Relaxed surfaces of YPd2Sn (Fm-3m)

Miller indices refer to the conventional cell with roughly a = 6.7 Å. A slab's termination, or an adsorbate's site, needn't be the most stable one. Unless it was free, the lattice is the bulk crystal's, which may come from another functional.

A (110) slab (14 Pd, 7 Sn and 7 Y atoms), relaxed in PBEsol:
28
Lattice="4.7327 0 0 0 6.693 0 0 0 29.498" pbc="T T F"
Y 0 0 7.416
Sn 0 3.347 7.641
Pd 2.366 1.813 7.777
Pd 2.366 4.88 7.777
Pd 0 1.515 9.796
Pd 0 5.178 9.796
Sn 2.366 0 9.911
Y 2.366 3.347 10.078
Y 0 0 12.309
Pd 2.366 1.684 12.434
Sn 0 3.347 12.373
Pd 2.366 5.009 12.434
Sn 2.366 0 14.749
Pd 0 1.577 14.749
Y 2.366 3.347 14.749
Pd 0 5.116 14.749
Pd 2.366 1.684 17.064
Sn 0 3.347 17.125
Pd 2.366 5.009 17.064
Y 0 0 17.19
Y 2.366 3.347 19.42
Sn 2.366 0 19.587
Pd 0 1.515 19.702
Pd 0 5.178 19.702
Pd 2.366 1.813 21.721
Pd 2.366 4.88 21.721
Sn 0 3.347 21.858
Y 0 0 22.082

A (331) slab (28 Pd, 14 Sn and 14 Y atoms), relaxed in PBEsol with the first 22 atoms held:
56
Lattice="9.4654 0 0 2.3663 10.3146 0 0 0 26.0484" pbc="T T F"
Pd 2.366 5.972 11.105
Pd 7.099 5.972 11.105
Sn 4.733 4.343 11.489
Sn 9.465 4.343 11.489
Pd 2.366 2.714 11.873
Pd 7.099 2.714 11.873
Y 4.733 1.086 12.256
Y 9.465 1.086 12.256
Pd 4.733 9.772 12.64
Pd 9.465 9.772 12.64
Sn 2.366 8.143 13.024
Sn 7.099 8.143 13.024
Pd 4.733 6.515 13.408
Pd 9.465 6.515 13.408
Y 2.366 4.886 13.792
Y 7.099 4.886 13.792
Pd 4.733 3.257 14.176
Pd 9.465 3.257 14.176
Sn 2.366 1.629 14.56
Sn 7.099 1.629 14.56
Pd 0 0 14.944
Pd 4.733 0 14.944
Y 2.362 10.199 7.778
Pd 9.573 8.542 8.249
Pd 4.628 8.533 8.262
Sn 7.089 7.096 8.434
Sn 2.374 7.02 8.508
Pd 4.76 5.567 9.02
Pd 9.44 5.609 9.005
Y 2.332 3.812 9.138
Y 7.135 3.831 9.104
Pd 7.103 9.643 9.33
Pd 9.463 2.07 9.549
Pd 4.734 2.257 9.739
Sn 2.411 0.591 9.834
Sn 7.058 0.603 9.824
Pd 2.371 9.245 10.369
Y 4.851 7.719 10.786
Y 9.346 7.728 10.781
Y 4.615 8.568 15.262
Y 9.585 8.559 15.267
Pd 7.095 7.041 15.679
Sn 4.688 5.381 16.214
Sn 9.506 5.368 16.224
Pd 2.365 3.715 16.31
Pd 7.101 3.901 16.499
Pd 2.362 6.643 16.718
Y 9.429 2.14 16.944
Y 4.767 2.16 16.911
Pd 2.339 0.405 17.029
Pd 7.124 0.363 17.043
Sn 7.091 9.266 17.541
Sn 2.376 9.19 17.614
Pd 9.358 7.745 17.799
Pd 4.838 7.754 17.787
Y 7.104 6.088 18.27

A (111) slab (16 Pd, 8 Sn and 8 Y atoms), relaxed in PBEsol:
32
Lattice="4.7327 0 0 0 8.1972 0 0 0 30.7569" pbc="T T F"
Sn 0 2.698 7.838
Pd 2.366 1.524 8.782
Pd 0 5.26 8.862
Y 0 8.071 9.344
Y 2.366 4.126 9.514
Pd 2.366 6.84 10.523
Pd 0 2.514 10.631
Sn 2.366 1.318 11.501
Sn 0 5.432 11.551
Pd 0 8.17 12.305
Pd 2.366 4.092 12.415
Y 2.366 6.824 13.4
Y 0 2.704 13.455
Pd 2.366 1.34 14.449
Pd 0 5.449 14.488
Sn 2.366 4.107 15.395
Sn 0 8.189 15.362
Pd 0 2.759 16.307
Pd 2.366 6.847 16.269
Y 2.366 1.394 17.302
Y 0 5.472 17.357
Pd 0 0.007 18.342
Pd 2.366 4.126 18.452
Sn 2.366 6.864 19.206
Sn 0 2.78 19.256
Pd 2.366 1.585 20.126
Pd 0 5.456 20.234
Y 0 8.17 21.243
Y 2.366 4.225 21.413
Pd 2.366 7.036 21.895
Pd 0 2.574 21.975
Sn 2.366 1.4 22.919

A (100) slab (20 Pd, 10 Sn and 10 Y atoms), relaxed in PBEsol:
40
Lattice="4.7327 0 0 0 9.4654 0 0 0 32.0325" pbc="T T F"
Pd 2.366 4.026 8.008
Pd 0 2.086 8.2
Y 2.366 6.711 8.763
Sn 0 9.041 9.083
Sn 0 4.493 9.244
Y 2.366 1.792 9.629
Pd 0 6.796 10.677
Pd 2.366 8.612 10.664
Pd 2.366 4.822 10.933
Pd 0 2.476 11.217
Y 0 9.302 12.416
Sn 2.366 2.434 12.745
Y 0 4.757 12.722
Sn 2.366 6.975 12.76
Pd 0 2.105 14.2
Pd 2.366 9.435 14.155
Pd 0 7.124 14.429
Pd 2.366 4.775 14.489
Sn 0 0 16.016
Y 2.366 2.279 15.96
Sn 0 4.733 16.016
Y 2.366 7.187 16.072
Pd 2.366 4.691 17.544
Pd 0 2.341 17.604
Pd 0 7.361 17.833
Pd 2.366 0.03 17.878
Sn 2.366 2.49 19.273
Y 0 4.708 19.311
Sn 2.366 7.031 19.288
Y 0 0.164 19.617
Pd 0 6.99 20.816
Pd 2.366 4.644 21.1
Pd 2.366 0.854 21.368
Pd 0 2.67 21.356
Y 2.366 7.673 22.403
Sn 0 4.973 22.789
Sn 0 0.424 22.95
Y 2.366 2.754 23.269
Pd 0 7.379 23.833
Pd 2.366 5.439 24.025
